Relaxed point defects in Zn5Te4Se (P3m1)

Each is one defect in a periodic cell, named by the atoms that it adds and removes. Nearby atoms may have rearranged, and its site needn't be the most stable one. Unless it was free, the lattice is the bulk crystal's, which may come from another functional.

Li in place of one Zn atom (LiSe18Te72Zn89, charge -1), relaxed in r2SCAN+rVV10:
180
Lattice="12.6926 0 0 6.3463 10.9921 0 0 0 34.8023" pbc="T T T"
Zn 0.012 0.014 0.026
Zn 4.241 0.014 0.023
Zn 8.474 0.011 0.021
Zn 2.127 3.676 0.023
Zn 6.359 3.675 0.014
Zn 10.59 3.678 0.023
Zn 4.241 7.339 0.022
Zn 8.472 7.343 0.023
Zn 12.705 7.342 0.014
Te 6.339 3.653 2.637
Te 10.57 3.652 2.647
Te 14.799 3.653 2.647
Te 8.451 7.322 2.647
Te 12.683 7.317 2.638
Te 16.914 7.322 2.646
Te 10.567 10.981 2.646
Te 14.805 10.979 2.645
Te 19.033 10.985 2.648
Zn 4.221 2.43 3.585
Zn 8.449 2.428 3.584
Zn 12.681 2.429 3.599
Zn 6.333 6.09 3.585
Zn 10.564 6.094 3.585
Zn 14.794 6.095 3.584
Zn 8.448 9.759 3.598
Zn 12.682 9.756 3.583
Zn 16.918 9.76 3.598
Se 4.244 2.45 6.023
Se 8.468 2.449 6.023
Se 12.702 2.447 6.038
Se 6.355 6.109 6.023
Se 10.587 6.113 6.023
Se 14.814 6.114 6.022
Se 8.469 9.778 6.038
Se 12.701 9.773 6.021
Se 16.935 9.778 6.038
Zn 4.249 0.012 6.741
Zn 8.473 0.012 6.739
Zn 2.134 3.677 6.741
Zn 6.362 3.675 6.747
Zn 10.591 3.676 6.743
Zn 4.245 7.336 6.739
Zn 8.477 7.337 6.743
Zn 12.707 7.338 6.745
Zn 0.015 0.012 6.789
Te 2.115 3.649 9.362
Te 6.339 3.649 9.375
Te 10.562 3.651 9.364
Te 4.224 7.308 9.36
Te 8.447 7.312 9.364
Te 12.682 7.314 9.371
Te 10.573 10.983 9.361
Te 14.796 10.984 9.36
Te 19.028 10.978 9.418
Zn 4.221 2.425 10.324
Zn 8.45 2.424 10.325
Zn 12.682 2.459 10.339
Zn 6.332 6.09 10.324
Zn 10.558 6.088 10.31
Zn 14.798 6.086 10.307
Zn 8.478 9.74 10.339
Zn 16.879 9.735 10.335
Zn 12.681 9.758 10.308
Se 12.706 2.556 12.745
Se 10.59 6.111 12.75
Se 14.808 6.112 12.748
Se 8.568 9.724 12.746
Se 16.833 9.717 12.746
Se 12.7 9.765 12.749
Se 4.231 2.44 12.764
Se 8.476 2.438 12.766
Se 6.352 6.118 12.765
Li 6.342 10.985 13.278
Zn 6.361 3.672 13.444
Zn 10.631 3.691 13.446
Zn 14.783 3.69 13.44
Zn 12.703 7.333 13.45
Zn 8.514 7.359 13.444
Zn 16.897 7.351 13.443
Zn 10.589 10.958 13.44
Zn 14.816 10.957 13.443
Te 19.027 10.978 16.038
Te 10.573 3.647 16.102
Te 14.79 3.649 16.1
Te 6.335 3.651 16.095
Te 8.453 7.325 16.101
Te 12.68 7.315 16.1
Te 16.911 7.325 16.101
Te 10.561 10.972 16.1
Te 14.805 10.972 16.102
Zn 4.214 2.424 17
Zn 8.45 2.423 17.001
Zn 12.68 2.374 17.013
Zn 6.332 6.096 17
Zn 10.555 6.086 17.007
Zn 14.8 6.087 17.007
Zn 8.403 9.783 17.013
Zn 12.679 9.764 17.008
Zn 16.957 9.782 17.014
Te 4.24 2.449 19.649
Te 8.469 2.448 19.649
Te 6.353 6.111 19.649
Te 12.703 2.45 19.661
Te 10.586 6.113 19.651
Te 14.815 6.112 19.651
Te 8.474 9.776 19.661
Te 12.7 9.777 19.652
Te 16.93 9.775 19.66
Zn 0.013 0.008 20.572
Zn 4.243 0.011 20.573
Zn 8.474 0.009 20.572
Zn 2.128 3.673 20.571
Zn 6.359 3.673 20.567
Zn 10.59 3.672 20.569
Zn 4.241 7.337 20.572
Zn 8.472 7.337 20.57
Zn 12.704 7.338 20.566
Te 6.339 3.658 23.208
Te 10.57 3.658 23.212
Te 14.802 3.657 23.213
Te 8.457 7.319 23.211
Te 12.687 7.323 23.21
Te 16.917 7.321 23.214
Te 10.57 10.986 23.214
Te 14.8 10.987 23.213
Te 19.032 10.985 23.217
Zn 4.222 2.434 24.135
Zn 8.452 2.435 24.133
Zn 12.682 2.432 24.134
Zn 6.338 6.097 24.133
Zn 10.571 6.098 24.135
Zn 14.798 6.097 24.134
Zn 8.451 9.76 24.133
Zn 12.682 9.761 24.135
Zn 16.913 9.762 24.135
Te 4.24 2.452 26.772
Te 8.473 2.451 26.77
Te 12.701 2.451 26.771
Te 6.357 6.115 26.77
Te 10.59 6.116 26.773
Te 14.816 6.115 26.771
Te 8.47 9.777 26.771
Te 12.702 9.781 26.772
Te 16.93 9.775 26.773
Zn 0.011 0.01 27.697
Zn 4.241 0.011 27.697
Zn 8.475 0.013 27.699
Zn 2.127 3.676 27.697
Zn 6.36 3.675 27.696
Zn 10.591 3.677 27.698
Zn 4.244 7.337 27.698
Zn 8.476 7.339 27.697
Zn 12.707 7.343 27.699
Te 6.341 3.659 30.328
Te 10.573 3.661 30.329
Te 14.802 3.661 30.329
Te 4.228 7.325 30.331
Te 8.456 7.325 30.329
Te 12.687 7.325 30.33
Te 10.572 10.988 30.329
Te 14.807 10.989 30.33
Te 19.034 10.988 30.329
Zn 4.221 2.436 31.257
Zn 8.454 2.437 31.259
Zn 12.684 2.435 31.261
Zn 6.339 6.099 31.259
Zn 10.568 6.1 31.259
Zn 14.8 6.1 31.257
Zn 8.454 9.764 31.26
Zn 12.686 9.766 31.257
Zn 16.917 9.764 31.263
Te 4.238 2.451 33.886
Te 8.473 2.451 33.888
Te 12.701 2.452 33.889
Te 6.355 6.116 33.888
Te 10.583 6.117 33.888
Te 14.816 6.114 33.886
Te 8.469 9.781 33.889
Te 12.7 9.783 33.886
Te 16.933 9.779 33.891

Li in place of one Zn atom (LiSe18Te72Zn89, charge +1), relaxed in r2SCAN+rVV10:
180
Lattice="12.6926 0 0 6.3463 10.9921 0 0 0 34.8023" pbc="T T T"
Zn 0.016 0.016 0.023
Zn 4.245 0.018 0.02
Zn 8.479 0.015 0.019
Zn 2.132 3.68 0.021
Zn 6.364 3.68 0.013
Zn 10.595 3.68 0.021
Zn 4.246 7.345 0.018
Zn 8.477 7.345 0.02
Zn 12.709 7.345 0.012
Te 6.334 3.651 2.629
Te 10.567 3.653 2.64
Te 14.796 3.652 2.639
Te 8.447 7.319 2.638
Te 12.681 7.317 2.63
Te 16.911 7.321 2.636
Te 10.564 10.978 2.638
Te 14.8 10.979 2.636
Te 19.029 10.983 2.641
Zn 4.214 2.424 3.579
Zn 8.441 2.426 3.579
Zn 12.674 2.424 3.593
Zn 6.325 6.087 3.579
Zn 10.558 6.092 3.58
Zn 14.788 6.092 3.579
Zn 8.439 9.754 3.592
Zn 12.675 9.752 3.579
Zn 16.909 9.756 3.591
Se 12.699 2.45 6.031
Se 4.243 2.454 6.016
Se 8.468 2.454 6.015
Se 6.353 6.115 6.016
Se 10.586 6.119 6.017
Se 14.812 6.117 6.016
Se 8.464 9.782 6.031
Se 12.699 9.779 6.016
Se 16.932 9.782 6.03
Zn 4.244 0.017 6.725
Zn 8.47 0.018 6.724
Zn 2.131 3.678 6.725
Zn 6.36 3.68 6.731
Zn 10.589 3.682 6.73
Zn 4.241 7.34 6.725
Zn 8.473 7.342 6.729
Zn 12.705 7.344 6.729
Zn 0.01 0.015 6.777
Te 8.442 0.002 9.352
Te 2.113 3.65 9.353
Te 6.337 3.655 9.367
Te 10.563 3.655 9.359
Te 4.224 7.312 9.352
Te 8.447 7.315 9.358
Te 12.684 7.319 9.361
Te 10.567 10.985 9.353
Te 19.022 10.982 9.413
Zn 4.217 2.424 10.316
Zn 8.446 2.429 10.321
Zn 12.673 2.457 10.336
Zn 6.327 6.092 10.318
Zn 10.558 6.091 10.303
Zn 14.792 6.081 10.299
Zn 8.463 9.738 10.336
Zn 16.866 9.736 10.328
Zn 12.671 9.761 10.302
Se 12.724 2.565 12.745
Se 10.607 6.129 12.745
Se 14.827 6.121 12.743
Se 8.583 9.74 12.744
Se 16.847 9.733 12.741
Se 12.714 9.78 12.745
Se 4.251 2.456 12.76
Se 8.498 2.452 12.763
Se 6.371 6.134 12.762
Li 0.014 0.007 13.252
Zn 6.385 3.686 13.42
Zn 10.656 3.714 13.424
Zn 14.805 3.7 13.417
Zn 12.723 7.348 13.426
Zn 8.531 7.377 13.421
Zn 16.913 7.365 13.417
Zn 10.607 10.976 13.418
Zn 14.831 10.977 13.42
Te 6.34 10.98 16.019
Te 2.109 3.651 16.086
Te 6.345 3.657 16.083
Te 10.589 3.657 16.086
Te 8.464 7.327 16.088
Te 12.693 7.323 16.087
Te 16.918 7.326 16.085
Te 10.57 10.977 16.087
Te 14.812 10.981 16.089
Zn 4.216 2.422 16.999
Zn 8.457 2.429 16.995
Zn 12.681 2.371 17.006
Zn 6.334 6.098 16.997
Zn 10.563 6.09 17.008
Zn 14.799 6.083 17.005
Zn 8.4 9.777 17.006
Zn 12.681 9.763 17.007
Zn 16.952 9.776 17.008
Te 4.258 2.459 19.641
Te 8.491 2.458 19.638
Te 12.719 2.455 19.646
Te 6.37 6.122 19.639
Te 10.6 6.122 19.645
Te 14.831 6.119 19.642
Te 8.485 9.786 19.646
Te 12.717 9.787 19.644
Te 16.944 9.782 19.647
Zn 0.031 0.02 20.576
Zn 4.262 0.023 20.576
Zn 8.496 0.023 20.576
Zn 2.151 3.684 20.575
Zn 6.385 3.688 20.572
Zn 10.614 3.685 20.574
Zn 4.262 7.348 20.576
Zn 8.493 7.352 20.577
Zn 12.727 7.351 20.571
Te 2.112 3.656 23.205
Te 6.342 3.657 23.203
Te 10.573 3.657 23.205
Te 4.225 7.319 23.206
Te 8.458 7.319 23.208
Te 12.688 7.323 23.202
Te 10.57 10.986 23.205
Te 14.801 10.986 23.206
Te 19.032 10.982 23.209
Zn 4.219 2.43 24.138
Zn 8.45 2.431 24.138
Zn 12.68 2.427 24.137
Zn 6.334 6.093 24.138
Zn 10.568 6.094 24.138
Zn 14.793 6.093 24.137
Zn 8.447 9.756 24.138
Zn 12.678 9.758 24.138
Zn 16.908 9.757 24.137
Te 4.246 2.453 26.766
Te 8.478 2.454 26.766
Te 12.706 2.453 26.765
Te 6.363 6.117 26.766
Te 10.597 6.12 26.766
Te 14.823 6.116 26.764
Te 8.474 9.78 26.766
Te 12.707 9.783 26.765
Te 16.934 9.779 26.766
Zn 0.018 0.014 27.7
Zn 4.249 0.015 27.699
Zn 8.482 0.016 27.7
Zn 2.135 3.679 27.699
Zn 6.367 3.679 27.7
Zn 10.599 3.682 27.701
Zn 4.253 7.342 27.699
Zn 8.485 7.343 27.701
Zn 12.718 7.346 27.702
Te 6.339 3.658 30.325
Te 10.57 3.658 30.325
Te 14.799 3.655 30.323
Te 8.454 7.323 30.325
Te 12.687 7.323 30.326
Te 16.916 7.321 30.323
Te 10.568 10.985 30.323
Te 14.801 10.986 30.324
Te 19.031 10.985 30.325
Zn 4.217 2.431 31.259
Zn 8.448 2.431 31.26
Zn 12.678 2.43 31.261
Zn 6.333 6.096 31.26
Zn 10.564 6.096 31.26
Zn 14.796 6.093 31.258
Zn 8.447 9.76 31.262
Zn 12.679 9.761 31.259
Zn 16.909 9.758 31.26
Te 4.241 2.454 33.881
Te 8.474 2.452 33.883
Te 12.703 2.453 33.884
Te 6.356 6.119 33.882
Te 10.585 6.117 33.882
Te 14.819 6.115 33.88
Te 8.47 9.782 33.884
Te 12.701 9.785 33.881
Te 16.935 9.782 33.881

Li in place of one Zn atom (LiSe18Te72Zn89, atomic moments summing to 0.7 μB), relaxed in r2SCAN+rVV10:
180
Lattice="12.6926 0 0 6.3463 10.9921 0 0 0 34.8023" pbc="T T T"
Zn 0.015 0.016 0.018
Zn 4.245 0.015 0.015
Zn 8.477 0.014 0.014
Zn 2.13 3.678 0.016
Zn 6.361 3.679 0.009
Zn 10.593 3.68 0.015
Zn 4.244 7.345 0.013
Zn 8.474 7.343 0.015
Zn 12.708 7.343 0.008
Te 6.337 3.655 2.628
Te 10.569 3.655 2.636
Te 14.797 3.654 2.637
Te 8.449 7.321 2.637
Te 12.683 7.319 2.63
Te 16.914 7.323 2.635
Te 10.565 10.98 2.636
Te 14.802 10.981 2.635
Te 19.031 10.986 2.639
Zn 4.219 2.429 3.573
Zn 8.447 2.431 3.573
Zn 12.677 2.429 3.586
Zn 6.33 6.092 3.574
Zn 10.562 6.097 3.574
Zn 14.793 6.096 3.573
Zn 8.444 9.759 3.587
Zn 12.68 9.757 3.573
Zn 16.914 9.76 3.585
Se 4.245 2.457 6.012
Se 8.47 2.458 6.012
Se 12.701 2.452 6.028
Se 6.354 6.117 6.014
Se 10.587 6.122 6.014
Se 14.814 6.12 6.012
Se 8.465 9.786 6.028
Se 12.7 9.782 6.012
Se 16.933 9.785 6.026
Zn 4.246 0.021 6.723
Zn 8.472 0.021 6.722
Zn 2.133 3.682 6.723
Zn 6.363 3.683 6.73
Zn 10.592 3.686 6.728
Zn 4.243 7.343 6.723
Zn 8.474 7.346 6.727
Zn 12.707 7.348 6.728
Zn 0.011 0.018 6.776
Te 4.222 0 9.349
Te 8.446 0.005 9.348
Te 2.115 3.655 9.35
Te 4.228 7.315 9.349
Te 6.341 3.66 9.363
Te 10.569 3.663 9.355
Te 8.452 7.321 9.354
Te 12.69 7.326 9.359
Te 19.025 10.985 9.411
Zn 4.223 2.433 10.308
Zn 8.455 2.437 10.31
Zn 12.681 2.464 10.327
Zn 6.335 6.1 10.31
Zn 10.567 6.102 10.294
Zn 14.799 6.089 10.292
Zn 8.471 9.747 10.326
Zn 16.871 9.741 10.319
Zn 12.677 9.771 10.293
Se 12.723 2.568 12.739
Se 10.607 6.131 12.739
Se 14.825 6.123 12.738
Se 8.581 9.742 12.738
Se 16.845 9.735 12.734
Se 12.713 9.782 12.738
Se 4.25 2.457 12.754
Se 8.497 2.454 12.756
Se 6.369 6.136 12.756
Li 0.008 0.006 13.248
Zn 6.384 3.687 13.417
Zn 10.654 3.716 13.422
Zn 14.803 3.701 13.415
Zn 8.53 7.379 13.42
Zn 12.722 7.352 13.425
Zn 16.911 7.366 13.415
Zn 10.604 10.976 13.416
Zn 14.83 10.978 13.418
Te 6.345 10.985 16.017
Te 6.348 3.663 16.081
Te 10.592 3.663 16.083
Te 14.803 3.657 16.084
Te 8.468 7.335 16.086
Te 12.696 7.326 16.087
Te 16.922 7.333 16.084
Te 10.572 10.985 16.086
Te 14.815 10.987 16.087
Zn 4.22 2.431 16.996
Zn 8.462 2.436 16.991
Zn 12.686 2.377 17.002
Zn 6.341 6.106 16.991
Zn 10.568 6.097 17.005
Zn 14.806 6.091 17.003
Zn 8.407 9.787 17.004
Zn 12.686 9.771 17.003
Zn 16.959 9.785 17.006
Te 4.256 2.46 19.639
Te 8.487 2.458 19.635
Te 12.716 2.456 19.644
Te 6.369 6.123 19.635
Te 10.598 6.122 19.644
Te 14.829 6.119 19.642
Te 8.484 9.787 19.647
Te 12.715 9.787 19.642
Te 16.944 9.784 19.647
Zn 0.028 0.02 20.572
Zn 4.258 0.023 20.572
Zn 8.493 0.023 20.572
Zn 2.145 3.682 20.572
Zn 6.38 3.687 20.569
Zn 10.61 3.683 20.57
Zn 4.26 7.346 20.572
Zn 12.723 7.35 20.569
Zn 8.489 7.351 20.572
Te 2.114 3.66 23.203
Te 6.346 3.66 23.201
Te 10.577 3.662 23.204
Te 4.23 7.323 23.204
Te 8.46 7.324 23.204
Te 12.692 7.326 23.202
Te 6.344 10.988 23.207
Te 10.574 10.99 23.204
Te 14.805 10.991 23.205
Zn 4.224 2.435 24.134
Zn 8.456 2.437 24.134
Zn 12.685 2.433 24.134
Zn 6.339 6.097 24.134
Zn 10.571 6.1 24.134
Zn 14.799 6.098 24.133
Zn 8.453 9.762 24.134
Zn 12.684 9.763 24.134
Zn 16.916 9.763 24.132
Te 4.244 2.453 26.763
Te 8.478 2.455 26.763
Te 12.705 2.452 26.762
Te 6.363 6.116 26.763
Te 10.595 6.119 26.763
Te 14.822 6.115 26.762
Te 8.475 9.78 26.763
Te 12.706 9.782 26.762
Te 16.935 9.779 26.761
Zn 0.016 0.013 27.694
Zn 4.248 0.014 27.694
Zn 8.481 0.015 27.694
Zn 2.131 3.677 27.694
Zn 6.365 3.677 27.694
Zn 10.597 3.68 27.697
Zn 4.25 7.34 27.693
Zn 8.483 7.341 27.696
Zn 12.714 7.344 27.696
Te 6.342 3.661 30.32
Te 10.573 3.661 30.322
Te 14.802 3.659 30.32
Te 8.457 7.326 30.322
Te 12.689 7.325 30.322
Te 16.919 7.324 30.318
Te 10.572 10.989 30.32
Te 14.805 10.989 30.319
Te 19.033 10.987 30.32
Zn 4.222 2.436 31.254
Zn 8.453 2.435 31.255
Zn 12.683 2.434 31.256
Zn 6.337 6.1 31.254
Zn 10.568 6.101 31.254
Zn 14.801 6.098 31.253
Zn 8.452 9.764 31.256
Zn 12.684 9.765 31.253
Zn 16.914 9.762 31.254
Te 4.241 2.454 33.879
Te 8.474 2.454 33.879
Te 12.703 2.454 33.881
Te 6.354 6.119 33.879
Te 10.586 6.118 33.879
Te 14.819 6.116 33.878
Te 8.471 9.782 33.882
Te 12.703 9.784 33.878
Te 16.935 9.783 33.878

La in place of one Zn atom (LaSe8Te32Zn39, charge +1), loosely relaxed in r2SCAN+rVV10:
80
Lattice="8.4617 0 0 4.2309 7.328 0 0 0 34.8023" pbc="T T T"
Te 6.345 3.648 2.63
Te 10.563 3.644 2.634
Te 4.22 7.31 2.621
Te 8.452 7.295 2.634
Zn 4.219 2.409 3.497
Zn 8.447 2.406 3.54
Zn 6.319 6.08 3.538
Zn 10.571 6.076 3.531
Se 4.24 2.463 5.964
Se 8.46 2.459 6.02
Se 6.336 6.129 6.018
Se 10.589 6.13 6.009
Zn 4.241 0.049 6.62
Zn 8.467 0.033 6.614
Zn 2.147 3.686 6.621
Zn 6.345 3.694 6.645
Te 4.218 0.019 9.272
Te 2.138 3.622 9.273
Te 6.3 3.628 9.304
Te 12.68 7.315 9.46
Zn 8.447 2.539 10.238
Zn 6.432 6.024 10.236
Zn 10.452 6.013 10.225
Zn 4.207 2.409 10.31
Se 8.483 2.819 12.669
Se 6.671 5.944 12.676
Se 10.26 5.92 12.683
Se 4.251 2.445 12.756
La 12.678 7.324 12.856
Zn 4.242 0.074 13.601
Zn 2.188 3.631 13.598
Zn 6.327 3.654 13.594
Te 4.228 7.301 16.03
Te 2.125 3.635 16.175
Te 6.351 3.642 16.165
Te 8.462 7.317 16.18
Zn 4.23 2.412 17.131
Zn 8.459 2.361 17.083
Zn 6.303 6.098 17.085
Zn 10.596 6.088 17.087
Te 4.246 2.471 19.718
Te 8.473 2.454 19.679
Te 6.347 6.136 19.681
Te 10.591 6.133 19.684
Zn 4.245 0.031 20.625
Zn 8.474 0.034 20.644
Zn 6.375 3.704 20.629
Zn 10.587 3.701 20.627
Te 2.115 3.644 23.232
Te 6.352 3.644 23.233
Te 4.232 7.307 23.243
Te 8.464 7.305 23.23
Zn 4.225 2.409 24.162
Zn 8.457 2.41 24.173
Zn 6.342 6.072 24.171
Zn 10.57 6.073 24.169
Te 4.236 2.463 26.779
Te 8.465 2.464 26.787
Te 6.35 6.128 26.785
Te 10.581 6.128 26.784
Zn 4.241 0.034 27.711
Zn 8.471 0.033 27.712
Zn 6.356 3.697 27.712
Zn 10.589 3.696 27.711
Te 2.117 3.648 30.336
Te 6.345 3.646 30.336
Te 4.231 7.311 30.336
Te 8.463 7.314 30.337
Zn 8.456 2.413 31.249
Zn 6.341 6.076 31.249
Zn 4.224 2.414 31.259
Zn 10.571 6.077 31.253
Te 4.23 2.466 33.894
Te 8.463 2.468 33.883
Te 6.35 6.13 33.884
Te 10.577 6.13 33.887
Zn 4.238 0.033 34.792
Zn 8.47 0.035 34.777
Zn 6.353 3.7 34.787
Zn 10.58 3.701 34.792

La in place of one Zn atom (LaSe8Te32Zn39, charge -1), loosely relaxed in r2SCAN+rVV10:
80
Lattice="8.4617 0 0 4.2309 7.328 0 0 0 34.8023" pbc="T T T"
Zn 4.241 0.035 0.028
Zn 8.474 0.037 0.03
Zn 6.36 3.699 0.043
Zn 10.585 3.699 0.036
Te 6.334 3.635 2.645
Te 10.555 3.636 2.637
Te 8.443 7.296 2.627
Te 12.68 7.316 2.632
Zn 4.204 2.399 3.584
Zn 8.438 2.406 3.63
Zn 6.316 6.07 3.587
Zn 10.561 6.074 3.573
Se 4.234 2.456 6.001
Se 6.369 6.136 6.005
Se 10.604 6.133 5.99
Se 8.466 2.453 6.054
Zn 4.273 0.022 6.628
Zn 10.596 3.709 6.64
Zn 0.032 0.01 6.653
Zn 6.35 3.708 6.671
Te 2.107 3.635 9.288
Te 6.225 3.605 9.311
Te 8.465 7.289 9.284
Te 4.222 7.302 9.453
Zn 8.395 2.52 10.168
Zn 4.129 2.344 10.301
Zn 6.425 6.001 10.266
Zn 10.475 6.011 10.346
Se 8.451 2.968 12.556
Se 4.22 2.374 12.735
Se 6.667 5.916 12.692
La 8.552 0.2 12.849
Se 10.397 5.934 12.792
Zn 4.233 0.026 13.512
Zn 2.162 3.48 13.511
Zn 6.27 3.561 13.463
Te 6.347 3.659 16.138
Te 4.241 7.321 16.084
Te 2.126 3.661 16.172
Te 8.473 7.305 16.165
Zn 8.457 2.411 17.047
Zn 4.233 2.419 17.06
Zn 6.324 6.09 17.059
Zn 10.604 6.098 17.07
Te 4.242 2.468 19.708
Te 8.471 2.464 19.696
Te 6.346 6.142 19.704
Te 10.585 6.139 19.717
Zn 4.24 0.035 20.617
Zn 8.47 0.039 20.626
Zn 6.365 3.703 20.606
Zn 10.589 3.7 20.609
Te 2.122 3.649 23.248
Te 6.352 3.654 23.245
Te 4.237 7.314 23.26
Te 8.466 7.316 23.255
Zn 4.231 2.42 24.169
Zn 8.459 2.418 24.17
Zn 6.345 6.08 24.174
Zn 10.573 6.078 24.17
Te 4.235 2.467 26.797
Te 8.466 2.466 26.798
Te 6.35 6.13 26.803
Te 10.58 6.131 26.8
Zn 4.24 0.037 27.733
Zn 8.471 0.036 27.729
Zn 6.356 3.699 27.728
Zn 10.588 3.699 27.729
Te 2.115 3.649 30.348
Te 6.344 3.649 30.347
Te 4.23 7.314 30.348
Te 8.462 7.314 30.351
Zn 4.222 2.415 31.289
Zn 8.453 2.416 31.281
Zn 6.338 6.077 31.283
Zn 10.569 6.077 31.285
Te 4.236 2.471 33.897
Te 8.464 2.467 33.889
Te 6.349 6.127 33.891
Te 10.582 6.129 33.892

La in place of one Zn atom (LaSe8Te32Zn39, atomic moments summing to 0.5 μB), loosely relaxed in r2SCAN+rVV10:
80
Lattice="8.4617 0 0 4.2309 7.328 0 0 0 34.8023" pbc="T T T"
Zn 4.24 0.032 0.015
Zn 8.473 0.034 0.013
Zn 6.358 3.697 0.019
Zn 10.584 3.697 0.018
Te 2.105 3.641 2.642
Te 6.344 3.643 2.643
Te 8.452 7.299 2.638
Te 12.684 7.314 2.636
Zn 4.219 2.407 3.557
Zn 8.448 2.408 3.595
Zn 6.321 6.077 3.572
Zn 10.57 6.075 3.566
Se 4.238 2.462 5.996
Se 8.464 2.454 6.045
Se 6.344 6.135 6.021
Se 10.599 6.135 6.013
Zn 4.253 0.037 6.64
Zn 0.017 0.029 6.683
Zn 2.141 3.702 6.654
Zn 6.351 3.705 6.681
Te 2.119 3.624 9.29
Te 6.243 3.615 9.314
Te 8.464 7.303 9.284
Te 4.226 7.305 9.474
Zn 8.405 2.529 10.19
Zn 4.157 2.358 10.314
Zn 6.44 6.004 10.271
Zn 10.47 6.006 10.308
Se 8.455 2.92 12.589
Se 4.223 2.387 12.748
Se 6.665 5.923 12.696
Se 10.345 5.926 12.755
La 8.503 0.142 12.864
Zn 2.163 3.522 13.537
Zn 6.282 3.577 13.516
Zn 4.235 0.032 13.553
Te 6.353 3.657 16.145
Te 4.235 7.319 16.081
Te 2.127 3.648 16.162
Te 8.47 7.31 16.172
Zn 4.236 2.421 17.082
Zn 8.46 2.403 17.07
Zn 6.319 6.095 17.075
Zn 10.599 6.088 17.077
Te 4.242 2.469 19.704
Te 8.471 2.464 19.691
Te 6.349 6.136 19.695
Te 10.589 6.135 19.699
Zn 4.243 0.034 20.618
Zn 8.474 0.037 20.626
Zn 6.364 3.702 20.617
Zn 10.59 3.7 20.617
Te 2.119 3.649 23.24
Te 6.353 3.651 23.24
Te 4.235 7.314 23.245
Te 8.466 7.313 23.241
Zn 4.229 2.415 24.164
Zn 8.459 2.417 24.169
Zn 6.343 6.08 24.169
Zn 10.573 6.078 24.167
Te 4.234 2.465 26.79
Te 8.465 2.466 26.794
Te 6.351 6.129 26.794
Te 10.58 6.129 26.792
Zn 4.241 0.036 27.722
Zn 8.471 0.034 27.72
Zn 6.355 3.698 27.72
Zn 10.588 3.698 27.721
Te 2.114 3.65 30.347
Te 6.344 3.65 30.346
Te 4.229 7.314 30.345
Te 8.46 7.315 30.348
Zn 4.222 2.416 31.274
Zn 8.452 2.416 31.269
Zn 6.337 6.08 31.27
Zn 10.569 6.079 31.271
Te 4.234 2.465 33.898
Te 8.465 2.464 33.89
Te 6.349 6.126 33.892
Te 10.581 6.128 33.894

La in place of one Zn atom (LaSe8Te32Zn39, charge +1), loosely relaxed in HSE06:
80
Lattice="8.4617 0 0 4.2309 7.328 0 0 0 34.8023" pbc="T T T"
Te 10.548 3.65 2.64
Te 6.328 3.651 2.634
Te 8.438 7.301 2.64
Te 12.67 7.315 2.628
Zn 4.203 2.416 3.517
Zn 8.428 2.412 3.548
Zn 6.306 6.083 3.546
Zn 10.558 6.087 3.543
Se 8.471 2.448 6.039
Se 4.251 2.462 5.985
Se 6.347 6.123 6.037
Se 10.602 6.128 6.03
Zn 4.255 0.044 6.629
Zn 2.157 3.681 6.634
Zn 0.02 0.024 6.657
Zn 6.359 3.684 6.667
Te 4.215 0.013 9.281
Te 2.133 3.625 9.288
Te 6.298 3.629 9.325
Te 12.679 7.315 9.504
Zn 8.445 2.537 10.245
Zn 6.426 6.03 10.248
Zn 10.457 6.023 10.234
Zn 4.201 2.405 10.297
Se 4.252 2.447 12.748
Se 8.485 2.812 12.677
Se 6.671 5.947 12.685
Se 10.261 5.92 12.691
La 12.681 7.323 12.856
Zn 4.239 0.08 13.578
Zn 2.191 3.625 13.576
Zn 6.324 3.651 13.568
Te 12.675 7.303 16.032
Te 6.342 3.651 16.146
Te 2.109 3.64 16.159
Te 8.451 7.32 16.163
Zn 4.222 2.425 17.093
Zn 8.444 2.375 17.07
Zn 6.297 6.1 17.071
Zn 10.579 6.09 17.076
Te 4.257 2.461 19.691
Te 8.484 2.451 19.67
Te 6.364 6.124 19.672
Te 10.599 6.123 19.678
Zn 0.029 0.023 20.622
Zn 4.26 0.023 20.619
Zn 2.144 3.689 20.618
Zn 6.385 3.692 20.62
Te 6.34 3.651 23.23
Te 10.568 3.651 23.228
Te 8.452 7.314 23.229
Te 12.684 7.315 23.231
Zn 4.214 2.421 24.16
Zn 8.445 2.421 24.165
Zn 6.33 6.084 24.165
Zn 10.56 6.084 24.164
Te 4.248 2.457 26.778
Te 8.478 2.456 26.783
Te 6.363 6.121 26.783
Te 10.593 6.12 26.782
Zn 0.024 0.023 27.707
Zn 4.255 0.025 27.707
Zn 2.141 3.686 27.707
Zn 6.37 3.687 27.708
Te 6.338 3.657 30.335
Te 10.571 3.657 30.335
Te 8.455 7.322 30.334
Te 12.684 7.321 30.334
Zn 8.447 2.428 31.249
Zn 6.332 6.092 31.249
Zn 4.216 2.428 31.254
Zn 10.562 6.091 31.25
Te 4.239 2.458 33.893
Te 8.471 2.46 33.884
Te 6.356 6.123 33.885
Te 10.588 6.123 33.888
Zn 0.018 0.026 34.786
Zn 4.247 0.02 34.792
Zn 6.364 3.69 34.79
Zn 10.59 3.69 34.792
